Relaxed structures from a DFT study of the reaction N-H* + Si(OEt)4 → N-Si(OEt)3* + EtOH (first ligand exchange) on β-Si3N4(0001) with 6.0 NH2 and 6.0 NH per nm²

They can include metastable forms and reference structures, such as a clean host or a free molecule. Learned potentials proposed many of the starting structures, and made any amorphous part.

A slab (C6H59N69O3Si46), relaxed in r2SCAN+rVV10 with the first 60 atoms held:
183
Lattice="13.1581 0 0 -6.5791 11.3953 0 0 0 30" pbc="T T F"
H 10.907 0.976 6
H 6.859 1.361 6
H 1.971 1.461 6
H 4.328 4.775 6
H 0.28 5.159 6
H 8.55 5.26 6
H -2.251 8.573 6
H 6.859 8.958 6
H 1.971 9.058 6
H 4.546 1.866 6.36
H -0.657 2.727 6.36
H 9.269 3.005 6.359
H -2.033 5.664 6.36
H 5.922 6.525 6.36
H 2.689 6.803 6.359
H 4.546 9.463 6.36
H -0.657 10.323 6.36
H -3.89 10.602 6.359
N 8.772 0 7.197
Si 10.487 0.212 7.197
Si 7.731 1.379 7.197
Si 1.52 2.207 7.197
N -0.203 2.392 7.197
N 4.609 2.426 7.197
N 8.752 2.779 7.197
N 2.193 3.798 7.197
Si 3.908 4.011 7.197
Si 1.152 5.177 7.197
Si 8.099 6.006 7.197
N -1.97 6.225 7.197
N 6.376 6.191 7.197
N 2.173 6.577 7.197
N -4.386 7.597 7.197
Si -2.672 7.809 7.197
Si 7.731 8.975 7.197
Si 1.52 9.804 7.197
N -0.203 9.989 7.197
N 4.609 10.023 7.197
N -4.406 10.375 7.197
N 4.386 0 8.649
N 10.985 1.02 8.649
N 1.97 1.372 8.649
N 6.783 1.406 8.649
Si 5.059 1.591 8.649
Si -1.152 2.42 8.649
Si 9.251 3.586 8.649
N -2.193 3.799 8.649
N 4.406 4.818 8.649
N 0.203 5.205 8.649
N 8.549 5.171 8.649
Si -1.52 5.389 8.649
Si 5.427 6.218 8.649
Si 2.672 7.384 8.649
N 4.386 7.597 8.649
N -2.173 8.617 8.649
N 1.97 8.969 8.649
N 6.782 9.003 8.649
Si 5.059 9.188 8.649
Si -1.152 10.017 8.649
Si -3.908 11.183 8.649
Si 10.492 0.201 10.1
Si 7.738 1.39 10.103
Si 1.506 2.208 10.102
N -0.218 2.394 10.092
N 4.617 2.413 10.095
N 8.759 2.792 10.094
N 2.193 3.799 10.132
Si 3.914 3.998 10.101
Si 1.159 5.189 10.102
Si 8.086 6.006 10.103
N -1.961 6.212 10.094
N 6.36 6.191 10.095
N 2.183 6.591 10.095
N -4.386 7.597 10.13
Si -2.665 7.798 10.101
Si 7.737 8.986 10.102
Si 1.505 9.803 10.103
N -0.219 9.987 10.094
N 4.616 10.009 10.096
N -4.4 10.389 10.095
N 2.192 11.393 10.13
N 10.988 1.007 11.548
N 4.384 -0.001 11.646
N 1.952 1.376 11.556
N 6.796 1.417 11.556
Si 5.079 1.584 11.555
Si -1.164 2.411 11.552
Si 9.244 3.6 11.558
N -2.194 3.801 11.646
N 4.411 4.802 11.555
N 0.216 5.225 11.558
N 8.53 5.175 11.557
Si -1.506 5.387 11.556
Si 5.418 6.208 11.556
Si 2.67 7.4 11.555
N -2.169 8.6 11.556
N 1.947 8.969 11.562
N 6.794 9.015 11.557
Si 5.074 9.189 11.56
Si -1.164 10.006 11.555
Si -3.913 11.198 11.556
N 4.388 7.599 11.654
N -0.153 2.433 12.929
N 4.568 2.449 12.936
N 8.748 2.729 12.939
N 6.42 6.217 12.941
N -2.02 6.252 12.938
N 2.193 6.511 12.942
N -0.159 10.027 12.935
N 4.569 10.066 12.938
N -4.409 10.323 12.94
Si 10.477 0.244 13.019
Si 7.72 1.366 13.027
Si 1.538 2.207 13.019
Si 3.902 4.016 13.013
Si 1.145 5.154 13.018
Si 8.116 6.005 13.021
Si -2.687 7.824 13.017
Si 7.719 8.96 13.021
Si 1.534 9.817 13.021
N 8.774 0.002 13.182
N 2.197 3.796 13.184
N 8.768 7.597 13.184
H 4.177 1.816 13.632
H 9.505 2.672 13.622
H -0.494 3.11 13.611
H -2.437 5.618 13.619
H 2.986 6.403 13.578
H 6.083 6.898 13.62
H -3.652 10.277 13.622
H -0.498 10.709 13.613
H 4.237 9.447 13.672
H 1.825 7.931 14.29
N 10.904 1.186 14.4
N 6.735 1.283 14.437
N 2.088 1.374 14.431
N 4.339 4.922 14.421
N 0.144 5.095 14.424
N 8.678 5.177 14.429
N -2.24 8.73 14.419
N 1.985 8.928 14.435
N 6.721 8.883 14.434
H 11.887 1.401 14.5
H 5.322 5.128 14.545
H -1.256 8.933 14.534
H 1.773 0.422 14.556
H 6.102 2.043 14.634
H 8.383 4.221 14.563
H -0.524 5.841 14.556
H 6.074 9.639 14.614
H 10.539 0.762 15.243
H 7.209 0.938 15.263
H 2.006 1.905 15.287
H 3.93 4.562 15.273
H 0.631 4.878 15.283
H 8.619 5.709 15.286
H -2.649 8.396 15.281
H 7.227 8.636 15.273
H 2.499 6.5 15.932
Si 2.199 9.444 16.029
O 3.667 10.159 16.167
H -0.874 10.773 16.207
H 4.679 7.618 16.316
O 1.134 10.561 16.572
H 6.005 11.314 16.576
H -0.39 9.155 16.744
C 2.718 6.927 16.919
C -0.219 10.228 16.895
H 4.675 6.043 17.115
C 4.218 7.035 17.116
O 2.062 8.182 17.064
H 6.025 9.723 17.35
C 4.114 10.707 17.409
C 5.625 10.736 17.421
H 10.282 0.322 17.523
H 2.281 6.264 17.671
H 4.438 7.513 18.074
H 3.732 10.105 18.242
C -0.507 10.602 18.331
H 5.991 11.189 18.345
H 6.259 0.269 18.491
H -1.55 10.393 18.578
H 0.132 10.031 19.007

A slab (C6H59N69O3Si46), relaxed in r2SCAN+rVV10 with the first 60 atoms held:
183
Lattice="13.1581 0 0 -6.5791 11.3953 0 0 0 30" pbc="T T F"
H 10.907 0.976 6
H 6.859 1.361 6
H 1.971 1.461 6
H 4.328 4.775 6
H 0.28 5.159 6
H 8.55 5.26 6
H -2.251 8.573 6
H 6.859 8.958 6
H 1.971 9.058 6
H 4.546 1.866 6.36
H -0.657 2.727 6.36
H 9.269 3.005 6.359
H -2.033 5.664 6.36
H 5.922 6.525 6.36
H 2.689 6.803 6.359
H 4.546 9.463 6.36
H -0.657 10.323 6.36
H -3.89 10.602 6.359
N 8.772 0 7.197
Si 10.487 0.212 7.197
Si 7.731 1.379 7.197
Si 1.52 2.207 7.197
N -0.203 2.392 7.197
N 4.609 2.426 7.197
N 8.752 2.779 7.197
N 2.193 3.798 7.197
Si 3.908 4.011 7.197
Si 1.152 5.177 7.197
Si 8.099 6.006 7.197
N -1.97 6.225 7.197
N 6.376 6.191 7.197
N 2.173 6.577 7.197
N -4.386 7.597 7.197
Si -2.672 7.809 7.197
Si 7.731 8.975 7.197
Si 1.52 9.804 7.197
N -0.203 9.989 7.197
N 4.609 10.023 7.197
N -4.406 10.375 7.197
N 4.386 0 8.649
N 10.985 1.02 8.649
N 1.97 1.372 8.649
N 6.783 1.406 8.649
Si 5.059 1.591 8.649
Si -1.152 2.42 8.649
Si 9.251 3.586 8.649
N -2.193 3.799 8.649
N 4.406 4.818 8.649
N 0.203 5.205 8.649
N 8.549 5.171 8.649
Si -1.52 5.389 8.649
Si 5.427 6.218 8.649
Si 2.672 7.384 8.649
N 4.386 7.597 8.649
N -2.173 8.617 8.649
N 1.97 8.969 8.649
N 6.782 9.003 8.649
Si 5.059 9.188 8.649
Si -1.152 10.017 8.649
Si -3.908 11.183 8.649
Si 10.492 0.201 10.101
Si 7.739 1.391 10.102
Si 1.505 2.207 10.103
N -0.219 2.393 10.095
N 4.616 2.413 10.094
N 8.761 2.793 10.094
N 2.193 3.798 10.132
Si 3.914 3.998 10.1
Si 1.158 5.188 10.102
Si 8.087 6.006 10.102
N -1.961 6.212 10.095
N 6.361 6.19 10.094
N 2.183 6.588 10.093
N -4.387 7.598 10.131
Si -2.666 7.798 10.103
Si 7.737 8.988 10.102
Si 1.505 9.803 10.101
N -0.22 9.987 10.095
N 4.617 10.01 10.096
N -4.4 10.39 10.095
N 2.192 11.393 10.129
N 4.384 -0.001 11.646
N 10.986 1.005 11.553
N 1.951 1.376 11.558
N 6.796 1.421 11.552
Si 5.079 1.583 11.554
Si -1.165 2.409 11.557
Si 9.246 3.601 11.558
N 4.411 4.802 11.555
N 0.217 5.224 11.559
N 8.532 5.177 11.557
Si -1.505 5.388 11.559
Si 5.42 6.207 11.555
Si 2.672 7.398 11.55
N -2.172 8.601 11.557
N 1.949 8.967 11.556
N 6.794 9.017 11.558
Si 5.074 9.188 11.558
Si -1.165 10.005 11.556
Si -3.913 11.199 11.556
N -2.193 3.801 11.65
N 4.389 7.597 11.651
N -0.157 2.422 12.937
N 4.564 2.449 12.932
N 8.746 2.728 12.937
N 6.423 6.22 12.938
N -2.014 6.256 12.94
N 2.2 6.509 12.94
N -0.161 10.013 12.934
N 4.556 10.057 12.937
N -4.407 10.326 12.941
Si 10.469 0.238 13.021
Si 7.715 1.368 13.025
Si 1.537 2.206 13.022
Si 3.9 4.015 13.01
Si 1.144 5.155 13.02
Si 8.12 6.009 13.021
Si -2.678 7.83 13.026
Si 7.724 8.962 13.02
Si 1.531 9.815 13.011
N 8.763 0.001 13.176
N 2.195 3.796 13.186
N -4.386 7.6 13.187
H 4.175 1.816 13.628
H 9.494 2.681 13.629
H -0.505 3.085 13.627
H -2.42 5.623 13.628
H 2.998 6.391 13.568
H 6.083 6.9 13.618
H 4.186 9.43 13.647
H -3.648 10.277 13.62
H -0.517 10.65 13.644
H 1.873 7.922 14.234
N 10.894 1.141 14.427
N 6.727 1.308 14.426
N 2.098 1.378 14.434
N 4.347 4.919 14.419
N 0.148 5.105 14.429
N 8.676 5.177 14.429
N -2.255 8.73 14.438
N 2.018 8.92 14.412
N 6.717 8.899 14.431
H 5.332 5.121 14.531
H 1.785 0.427 14.567
H 11.876 1.333 14.56
H 6.093 2.057 14.645
H 8.374 4.224 14.569
H -0.508 5.861 14.567
H -1.288 8.947 14.637
H 6.082 9.671 14.58
H 7.099 0.833 15.234
H 10.482 0.718 15.251
H 2.017 1.915 15.286
H 3.947 4.556 15.274
H 0.639 4.885 15.285
H 8.635 5.713 15.284
H -2.736 8.43 15.275
H 7.216 8.668 15.279
H 2.522 6.48 15.936
Si 1.869 9.389 16.024
H 4.544 7.908 16.148
O 0.408 10.095 16.248
H 4.884 0.253 16.447
O 3.061 10.455 16.407
H 4.808 6.352 16.933
C 2.745 6.963 16.895
C 4.226 7.275 16.981
H 11.899 0.319 17.065
O 1.926 8.117 17.05
H -2.078 10.105 17.209
C -1.508 11.027 17.325
H 5.494 9.988 17.405
C -0.033 10.719 17.45
H 7.117 0.248 17.613
H 2.453 6.272 17.691
C 3.507 10.751 17.729
C 5.012 10.91 17.735
H 4.457 7.78 17.921
H 9.607 0.284 18.064
H 4.712 0.154 18.214
H 0.154 10.058 18.304
H 3.203 9.953 18.415
H 5.364 11.147 18.741

A slab (C6H59N69O3Si46), relaxed in r2SCAN+rVV10 with the first 60 atoms held:
183
Lattice="13.1581 0 0 -6.5791 11.3953 0 0 0 30" pbc="T T F"
H 10.907 0.976 6
H 6.859 1.361 6
H 1.971 1.461 6
H 4.328 4.775 6
H 0.28 5.159 6
H 8.55 5.26 6
H -2.251 8.573 6
H 6.859 8.958 6
H 1.971 9.058 6
H 4.546 1.866 6.36
H -0.657 2.727 6.36
H 9.268 3.005 6.359
H -2.033 5.664 6.36
H 5.922 6.525 6.36
H 2.69 6.803 6.359
H 4.546 9.463 6.36
H -0.657 10.323 6.36
H -3.89 10.602 6.359
N 8.772 0 7.197
Si 10.487 0.212 7.197
Si 7.731 1.378 7.197
Si 1.52 2.207 7.197
N -0.203 2.392 7.197
N 4.609 2.426 7.197
N 8.752 2.779 7.197
N 2.193 3.798 7.197
Si 3.908 4.011 7.197
Si 1.152 5.177 7.197
Si 8.099 6.006 7.197
N -1.97 6.225 7.197
N 6.376 6.19 7.197
N 2.173 6.577 7.197
N -4.386 7.597 7.197
Si -2.672 7.809 7.197
Si 7.731 8.975 7.197
Si 1.52 9.804 7.197
N -0.203 9.989 7.197
N 4.609 10.023 7.197
N -4.406 10.375 7.197
N 4.386 0 8.649
N 10.985 1.02 8.649
N 1.97 1.372 8.649
N 6.782 1.406 8.649
Si 5.059 1.591 8.649
Si -1.152 2.42 8.649
Si 9.251 3.586 8.649
N -2.193 3.798 8.649
N 4.406 4.818 8.649
N 0.203 5.205 8.649
N 8.549 5.171 8.649
Si -1.52 5.39 8.649
Si 5.427 6.218 8.649
Si 2.672 7.384 8.649
N 4.386 7.597 8.649
N -2.173 8.617 8.649
N 1.97 8.969 8.649
N 6.782 9.003 8.649
Si 5.059 9.188 8.649
Si -1.152 10.017 8.649
Si -3.908 11.183 8.649
Si 10.492 0.201 10.101
Si 7.738 1.39 10.103
Si 1.506 2.208 10.102
N -0.218 2.394 10.093
N 4.617 2.413 10.095
N 8.76 2.792 10.095
N 2.193 3.799 10.133
Si 3.914 3.998 10.102
Si 1.159 5.19 10.102
Si 8.086 6.006 10.102
N -1.961 6.212 10.095
N 6.36 6.19 10.095
N 2.183 6.59 10.096
N -4.386 7.597 10.131
Si -2.666 7.797 10.101
Si 7.737 8.987 10.103
Si 1.505 9.803 10.103
N -0.22 9.988 10.094
N 4.615 10.009 10.097
N -4.401 10.389 10.095
N 2.192 11.393 10.131
N 4.383 0 11.645
N 10.989 1.006 11.551
N 1.952 1.377 11.557
N 6.796 1.42 11.557
Si 5.078 1.584 11.556
Si -1.164 2.41 11.553
Si 9.246 3.601 11.558
N -2.193 3.8 11.647
N 4.411 4.801 11.557
N 0.218 5.225 11.559
N 8.531 5.175 11.556
Si -1.504 5.387 11.557
Si 5.418 6.206 11.557
Si 2.67 7.4 11.556
N -2.169 8.6 11.556
N 1.946 8.969 11.562
N 6.794 9.015 11.557
Si 5.074 9.188 11.56
Si -1.166 10.007 11.553
Si -3.914 11.198 11.556
N 4.387 7.598 11.654
N -0.153 2.432 12.93
N 4.567 2.448 12.938
N 8.75 2.73 12.939
N 6.422 6.216 12.939
N -2.019 6.252 12.938
N 2.192 6.512 12.945
N -0.161 10.032 12.931
N 4.566 10.062 12.938
N -4.408 10.323 12.94
Si 10.478 0.241 13.021
Si 7.721 1.368 13.027
Si 1.538 2.207 13.02
Si 3.904 4.016 13.017
Si 1.146 5.154 13.02
Si 8.117 6.006 13.021
Si -2.685 7.825 13.017
Si 7.719 8.961 13.022
Si 1.531 9.821 13.018
N 8.774 0.004 13.182
N 2.198 3.796 13.188
N 8.769 7.598 13.184
H 4.174 1.815 13.632
H 9.506 2.676 13.624
H -0.496 3.108 13.611
H -2.435 5.619 13.62
H 2.983 6.409 13.585
H 6.083 6.897 13.62
H -3.653 10.279 13.623
H -0.501 10.713 13.61
H 4.237 9.442 13.672
H 1.818 7.935 14.286
N 10.911 1.172 14.409
N 6.737 1.286 14.439
N 2.089 1.373 14.432
N 4.351 4.918 14.426
N 0.142 5.091 14.423
N 8.68 5.178 14.429
N -2.234 8.727 14.422
N 1.971 8.933 14.433
N 6.722 8.881 14.433
H 11.894 1.383 14.506
H 5.335 5.114 14.545
H -1.249 8.919 14.538
H 1.773 0.422 14.559
H 6.101 2.045 14.633
H 8.383 4.223 14.568
H -0.524 5.836 14.567
H 6.066 9.627 14.617
H 10.551 0.74 15.25
H 7.221 0.958 15.266
H 2.011 1.906 15.287
H 3.94 4.564 15.279
H 0.612 4.838 15.28
H 8.632 5.714 15.284
H -2.645 8.39 15.282
H 7.222 8.624 15.273
H 2.281 6.387 15.977
Si 2.193 9.432 16.03
H -0.833 10.696 16.084
O 3.682 10.1 16.182
H 3.79 7.191 16.406
O 1.156 10.563 16.594
H 6.026 11.241 16.623
C 2.783 6.949 16.773
H -0.376 9.192 16.91
C -0.216 10.277 16.886
O 2.052 8.145 17.037
H 6.034 9.629 17.354
C 4.129 10.624 17.435
C 5.641 10.642 17.451
H 10.304 0.239 17.566
H 3.412 5.199 17.857
C 2.86 6.124 18.037
H 6.168 0.573 18.198
C -0.583 10.891 18.217
H 3.742 10.009 18.256
H 1.859 5.87 18.389
H -1.637 10.712 18.44
H 6.007 11.069 18.387
H 3.369 6.68 18.826
H 0.021 10.459 19.016

A slab (C6H59N69O3Si46), relaxed in r2SCAN+rVV10 with the first 60 atoms held:
183
Lattice="13.1581 0 0 -6.5791 11.3953 0 0 0 30" pbc="T T F"
H 10.907 0.976 6
H 6.859 1.361 6
H 1.971 1.461 6
H 4.328 4.775 6
H 0.28 5.159 6
H 8.55 5.26 6
H -2.251 8.573 6
H 6.859 8.958 6
H 1.971 9.058 6
H 4.546 1.866 6.36
H -0.657 2.727 6.36
H 9.268 3.005 6.359
H -2.033 5.664 6.36
H 5.922 6.525 6.36
H 2.69 6.803 6.359
H 4.546 9.463 6.36
H -0.657 10.323 6.36
H -3.89 10.602 6.359
N 8.772 0 7.197
Si 10.487 0.212 7.197
Si 7.731 1.378 7.197
Si 1.52 2.207 7.197
N -0.203 2.392 7.197
N 4.609 2.426 7.197
N 8.752 2.779 7.197
N 2.193 3.798 7.197
Si 3.908 4.011 7.197
Si 1.152 5.177 7.197
Si 8.099 6.006 7.197
N -1.97 6.225 7.197
N 6.376 6.19 7.197
N 2.173 6.577 7.197
N -4.386 7.597 7.197
Si -2.672 7.809 7.197
Si 7.731 8.975 7.197
Si 1.52 9.804 7.197
N -0.203 9.989 7.197
N 4.609 10.023 7.197
N -4.406 10.375 7.197
N 4.386 0 8.649
N 10.985 1.02 8.649
N 1.97 1.372 8.649
N 6.782 1.406 8.649
Si 5.059 1.591 8.649
Si -1.152 2.42 8.649
Si 9.251 3.586 8.649
N -2.193 3.798 8.649
N 4.406 4.818 8.649
N 0.203 5.205 8.649
N 8.549 5.171 8.649
Si -1.52 5.39 8.649
Si 5.427 6.218 8.649
Si 2.672 7.384 8.649
N 4.386 7.597 8.649
N -2.173 8.617 8.649
N 1.97 8.969 8.649
N 6.782 9.003 8.649
Si 5.059 9.188 8.649
Si -1.152 10.017 8.649
Si -3.908 11.183 8.649
Si 10.491 0.2 10.101
Si 7.738 1.39 10.102
Si 1.505 2.207 10.102
N -0.219 2.392 10.095
N 4.617 2.413 10.095
N 8.76 2.792 10.094
N 2.193 3.798 10.132
Si 3.914 3.998 10.102
Si 1.159 5.188 10.1
Si 8.086 6.007 10.102
N -1.963 6.212 10.095
N 6.36 6.191 10.095
N 2.183 6.589 10.095
N -4.387 7.598 10.13
Si -2.665 7.799 10.104
Si 7.737 8.988 10.102
Si 1.505 9.803 10.103
N -0.219 9.986 10.096
N 4.616 10.009 10.097
N -4.399 10.389 10.095
N 2.192 11.393 10.13
N 4.387 0 11.648
N 10.985 1.004 11.553
N 1.954 1.375 11.555
N 6.796 1.42 11.552
Si 5.079 1.586 11.555
Si -1.165 2.406 11.556
Si 9.245 3.601 11.557
N -2.193 3.798 11.65
N 4.408 4.805 11.557
N 0.215 5.221 11.552
N 8.533 5.177 11.556
Si -1.507 5.386 11.556
Si 5.419 6.208 11.557
Si 2.669 7.397 11.555
N -2.17 8.601 11.559
N 1.949 8.968 11.56
N 6.794 9.017 11.558
Si 5.074 9.189 11.561
Si -1.163 10.005 11.559
Si -3.91 11.198 11.556
N 4.386 7.599 11.658
N -0.156 2.413 12.935
N 4.567 2.455 12.934
N 8.742 2.732 12.936
N 6.424 6.218 12.94
N -2.015 6.254 12.938
N 2.187 6.509 12.947
N -0.16 10.011 12.941
N 4.56 10.062 12.941
N -4.405 10.324 12.939
Si 10.468 0.243 13.023
Si 7.713 1.371 13.026
Si 1.538 2.202 13.02
Si 3.898 4.019 13.015
Si 1.138 5.148 13.013
Si 8.121 6.007 13.02
Si -2.675 7.828 13.026
Si 7.727 8.959 13.018
Si 1.534 9.816 13.016
N 8.763 0.004 13.177
N 2.193 3.794 13.184
N -4.383 7.598 13.186
H 4.186 1.82 13.633
H 9.493 2.684 13.625
H -0.5 3.087 13.618
H -2.43 5.62 13.621
H 2.989 6.38 13.569
H 6.088 6.902 13.618
H 4.174 9.43 13.638
H -3.648 10.28 13.621
H -0.511 10.661 13.643
H 1.933 7.932 14.251
N 10.879 1.161 14.421
N 6.725 1.307 14.426
N 2.1 1.375 14.431
N 4.33 4.932 14.423
N 0.12 5.061 14.406
N 8.681 5.177 14.429
N -2.247 8.724 14.441
N 2.044 8.935 14.42
N 6.72 8.893 14.425
H 5.311 5.142 14.548
H 1.782 0.427 14.571
H 11.851 1.372 14.586
H 6.091 2.057 14.644
H 8.374 4.225 14.569
H -0.536 5.813 14.558
H -1.28 8.95 14.623
H 6.074 9.659 14.559
H 7.098 0.835 15.236
H 10.405 0.835 15.255
H 2.043 1.915 15.283
H 3.915 4.59 15.279
H 0.596 4.803 15.258
H 8.629 5.714 15.282
H -2.717 8.419 15.283
H 7.215 8.676 15.279
H 2.097 6.483 15.89
Si 1.98 9.447 16.028
O 0.533 10.175 16.261
H 5.127 10.833 16.441
O 3.108 10.542 16.486
H 4.643 9.137 16.563
H 0.615 6.918 16.752
C 1.71 6.881 16.835
C 4.415 10.15 16.915
O 2.224 8.187 17.049
H 5.985 0.15 17.252
C 0.102 10.738 17.5
H 1.752 4.974 17.837
H -1.414 9.247 17.813
C 2.127 5.99 17.982
H 0.957 11.179 18.026
H 3.216 5.952 18.054
C -0.585 9.698 18.36
C 4.519 10.224 18.422
H 0.116 8.912 18.643
H 5.533 9.98 18.747
H 4.278 11.23 18.768
H 1.734 6.367 18.928
H 3.827 9.518 18.882
H -0.979 10.156 19.27
